Relaxed structures from a DFT study of an adlayer of CH on Ni(111)

They can include metastable forms and reference structures, such as a clean host or a free molecule. Learned potentials proposed many of the starting structures, and made any amorphous part.

A slab (C14H14Ni64, net moment 26.2 μB), relaxed in rev-vdW-DF2 with the first 32 atoms held:
92
Lattice="9.8909 0 0 -4.9455 8.5658 0 0 0 22.5" pbc="T T F"
Ni 0 0 6
Ni 2.473 0 6
Ni 4.946 0 6
Ni 7.418 0 6
Ni -1.236 2.141 6
Ni 1.236 2.141 6
Ni 3.709 2.141 6
Ni 6.182 2.141 6
Ni -2.473 4.283 6
Ni 0 4.283 6
Ni 2.473 4.283 6
Ni 4.946 4.283 6
Ni -3.709 6.424 6
Ni -1.236 6.424 6
Ni 1.236 6.424 6
Ni 3.709 6.424 6
Ni 0 1.428 8.019
Ni 2.473 1.428 8.019
Ni 4.946 1.428 8.019
Ni 7.418 1.428 8.019
Ni -1.236 3.569 8.019
Ni 1.236 3.569 8.019
Ni 3.709 3.569 8.019
Ni 6.182 3.569 8.019
Ni -2.473 5.71 8.019
Ni 0 5.71 8.019
Ni 2.473 5.71 8.019
Ni 4.946 5.71 8.019
Ni -3.709 7.852 8.019
Ni -1.236 7.852 8.019
Ni 1.236 7.852 8.019
Ni 3.709 7.852 8.019
Ni 1.249 0.716 10.007
Ni 3.736 0.714 10.044
Ni 8.644 0.721 10.037
Ni 2.483 2.85 10.045
Ni 4.959 2.832 10.044
Ni 3.714 4.984 10.007
Ni 6.188 4.984 10.015
Ni -2.458 7.139 10.015
Ni 2.461 7.144 10.037
Ni 4.942 7.14 9.977
Ni 6.194 0.707 10.093
Ni 0.003 2.855 10.055
Ni 7.426 2.852 10.073
Ni -1.23 4.993 10.054
Ni 1.238 4.994 10.055
Ni 0.007 7.133 10.073
Ni 3.765 6.384 12.016
Ni 6.126 6.457 11.979
Ni -4.883 8.538 12.016
Ni 4.959 4.31 12.059
Ni -2.489 8.541 12.059
Ni -1.213 2.12 12.226
Ni 1.257 2.123 12.16
Ni 3.723 2.134 12.233
Ni -0.005 4.286 12.2
Ni 2.499 4.275 12.159
Ni 7.391 4.325 12.206
Ni -1.286 6.427 12.206
Ni 1.266 6.415 12.226
Ni 6.209 2.142 12.255
Ni 0.014 8.543 12.255
Ni 2.575 8.507 12.284
C 0.063 1.289 13.284
C 2.455 1.317 13.306
C -1.256 3.579 13.345
C 1.26 3.555 13.312
C 3.796 3.64 13.306
C 6.106 3.655 13.331
C -0.018 5.723 13.345
C 2.624 5.725 13.284
C -2.69 5.836 13.271
C 3.998 7.686 13.264
C -1.348 7.875 13.331
C 4.958 1.42 13.395
C 7.457 1.399 13.396
C 1.281 7.833 13.396
H 0.067 1.24 14.381
H 2.437 1.315 14.404
H 1.28 3.544 14.411
H -1.259 3.589 14.444
H 3.789 3.657 14.404
H 6.093 3.672 14.429
H -0.029 5.721 14.444
H 2.669 5.747 14.381
H -2.79 5.894 14.365
H 4.041 7.661 14.361
H -1.369 7.877 14.429
H 4.948 1.427 14.494
H 7.46 1.425 14.495
H 1.26 7.817 14.495

A slab (C16H16Ni64, net moment 25.4 μB), relaxed in rev-vdW-DF2 with the first 32 atoms held:
96
Lattice="9.8909 0 0 -4.9455 8.5658 0 0 0 22.5" pbc="T T F"
Ni 0 0 6
Ni 2.473 0 6
Ni 4.946 0 6
Ni 7.418 0 6
Ni -1.236 2.141 6
Ni 1.236 2.141 6
Ni 3.709 2.141 6
Ni 6.182 2.141 6
Ni -2.473 4.283 6
Ni 0 4.283 6
Ni 2.473 4.283 6
Ni 4.946 4.283 6
Ni -3.709 6.424 6
Ni -1.236 6.424 6
Ni 1.236 6.424 6
Ni 3.709 6.424 6
Ni 0 1.428 8.019
Ni 2.473 1.428 8.019
Ni 4.946 1.428 8.019
Ni 7.418 1.428 8.019
Ni -1.236 3.569 8.019
Ni 1.236 3.569 8.019
Ni 3.709 3.569 8.019
Ni 6.182 3.569 8.019
Ni -2.473 5.71 8.019
Ni 0 5.71 8.019
Ni 2.473 5.71 8.019
Ni 4.946 5.71 8.019
Ni -3.709 7.852 8.019
Ni -1.236 7.852 8.019
Ni 1.236 7.852 8.019
Ni 3.709 7.852 8.019
Ni 1.24 0.712 10.034
Ni 3.713 0.712 10.035
Ni 6.185 0.712 10.035
Ni 8.658 0.712 10.035
Ni 0.003 2.853 10.035
Ni 2.476 2.853 10.034
Ni 4.949 2.853 10.035
Ni 7.422 2.853 10.035
Ni -1.233 4.995 10.035
Ni 1.24 4.995 10.035
Ni 3.712 4.995 10.034
Ni 6.186 4.995 10.034
Ni -2.469 7.136 10.034
Ni 0.004 7.136 10.035
Ni 2.476 7.136 10.035
Ni 4.949 7.136 10.034
Ni -1.231 2.138 12.154
Ni 1.242 2.138 12.153
Ni 3.715 2.138 12.153
Ni 6.188 2.138 12.154
Ni -2.467 4.28 12.154
Ni 0.006 4.28 12.154
Ni 2.478 4.28 12.153
Ni 4.951 4.28 12.153
Ni -3.703 6.421 12.152
Ni -1.23 6.421 12.154
Ni 1.242 6.421 12.154
Ni 3.715 6.421 12.152
Ni -4.94 8.562 12.152
Ni -2.467 8.563 12.153
Ni 0.006 8.563 12.154
Ni 2.478 8.563 12.154
C 0.006 1.424 13.305
C 2.479 1.424 13.305
C 4.951 1.425 13.306
C 7.424 1.424 13.306
C -1.23 3.566 13.306
C 1.243 3.566 13.305
C 3.715 3.566 13.305
C 6.187 3.566 13.306
C -2.467 5.708 13.305
C 0.006 5.707 13.306
C 2.479 5.707 13.305
C 4.951 5.708 13.304
C -3.704 7.849 13.305
C -1.231 7.849 13.306
C 1.242 7.849 13.306
C 3.716 7.848 13.305
H 0.006 1.423 14.403
H 2.478 1.424 14.404
H 4.951 1.425 14.404
H 7.424 1.425 14.405
H -1.231 3.566 14.404
H 1.243 3.566 14.404
H 3.715 3.566 14.404
H 6.186 3.567 14.404
H -2.468 5.708 14.404
H 0.006 5.707 14.404
H 2.48 5.708 14.404
H 4.951 5.708 14.403
H -3.704 7.849 14.403
H -1.232 7.849 14.404
H 1.242 7.849 14.405
H 3.717 7.848 14.403

A slab (C16H16Ni64, net moment 26.8 μB), relaxed in rev-vdW-DF2 with the first 32 atoms held:
96
Lattice="9.8909 0 0 -4.9455 8.5658 0 0 0 22.5" pbc="T T F"
Ni 0 0 6
Ni 2.473 0 6
Ni 4.946 0 6
Ni 7.418 0 6
Ni -1.236 2.141 6
Ni 1.236 2.141 6
Ni 3.709 2.141 6
Ni 6.182 2.141 6
Ni -2.473 4.283 6
Ni 0 4.283 6
Ni 2.473 4.283 6
Ni 4.946 4.283 6
Ni -3.709 6.424 6
Ni -1.236 6.424 6
Ni 1.236 6.424 6
Ni 3.709 6.424 6
Ni 0 1.428 8.019
Ni 2.473 1.428 8.019
Ni 4.946 1.428 8.019
Ni 7.418 1.428 8.019
Ni -1.236 3.569 8.019
Ni 1.236 3.569 8.019
Ni 3.709 3.569 8.019
Ni 6.182 3.569 8.019
Ni -2.473 5.71 8.019
Ni 0 5.71 8.019
Ni 2.473 5.71 8.019
Ni 4.946 5.71 8.019
Ni -3.709 7.852 8.019
Ni -1.236 7.852 8.019
Ni 1.236 7.852 8.019
Ni 3.709 7.852 8.019
Ni 1.237 0.714 10.034
Ni 3.71 0.714 10.034
Ni 6.182 0.714 10.034
Ni 8.654 0.714 10.033
Ni 0 2.856 10.034
Ni 2.472 2.855 10.034
Ni 4.945 2.855 10.034
Ni 7.418 2.855 10.034
Ni -1.237 4.997 10.033
Ni 1.236 4.997 10.034
Ni 3.709 4.997 10.033
Ni 6.181 4.997 10.034
Ni -2.472 7.138 10.034
Ni 0 7.138 10.033
Ni 2.473 7.138 10.033
Ni 4.946 7.138 10.033
Ni 0 0 12.154
Ni 2.473 0 12.155
Ni 4.946 0 12.155
Ni 7.418 0 12.154
Ni -1.236 2.141 12.155
Ni 1.237 2.142 12.155
Ni 3.709 2.141 12.155
Ni 6.182 2.141 12.155
Ni -2.472 4.283 12.155
Ni 0 4.283 12.155
Ni 2.473 4.282 12.155
Ni 4.946 4.283 12.155
Ni -3.709 6.424 12.154
Ni -1.236 6.424 12.154
Ni 1.237 6.425 12.155
Ni 3.709 6.424 12.154
C 1.236 0.713 13.308
C 3.709 0.714 13.308
C 6.182 0.713 13.308
C 8.655 0.713 13.307
C 0 2.855 13.308
C 2.473 2.856 13.308
C 4.946 2.855 13.308
C 7.419 2.856 13.308
C -1.236 4.997 13.307
C 1.237 4.997 13.307
C 3.709 4.997 13.308
C 6.183 4.997 13.307
C -2.473 7.137 13.307
C 0 7.138 13.308
C 2.474 7.138 13.307
C 4.946 7.138 13.307
H 1.235 0.713 14.407
H 3.709 0.713 14.407
H 6.182 0.713 14.407
H 8.656 0.713 14.407
H 0 2.855 14.407
H 2.473 2.856 14.408
H 4.946 2.855 14.407
H 7.419 2.856 14.407
H -1.236 4.997 14.407
H 1.237 4.997 14.407
H 3.709 4.997 14.407
H 6.183 4.997 14.406
H -2.473 7.136 14.406
H 0 7.138 14.407
H 2.474 7.138 14.406
H 4.946 7.138 14.406
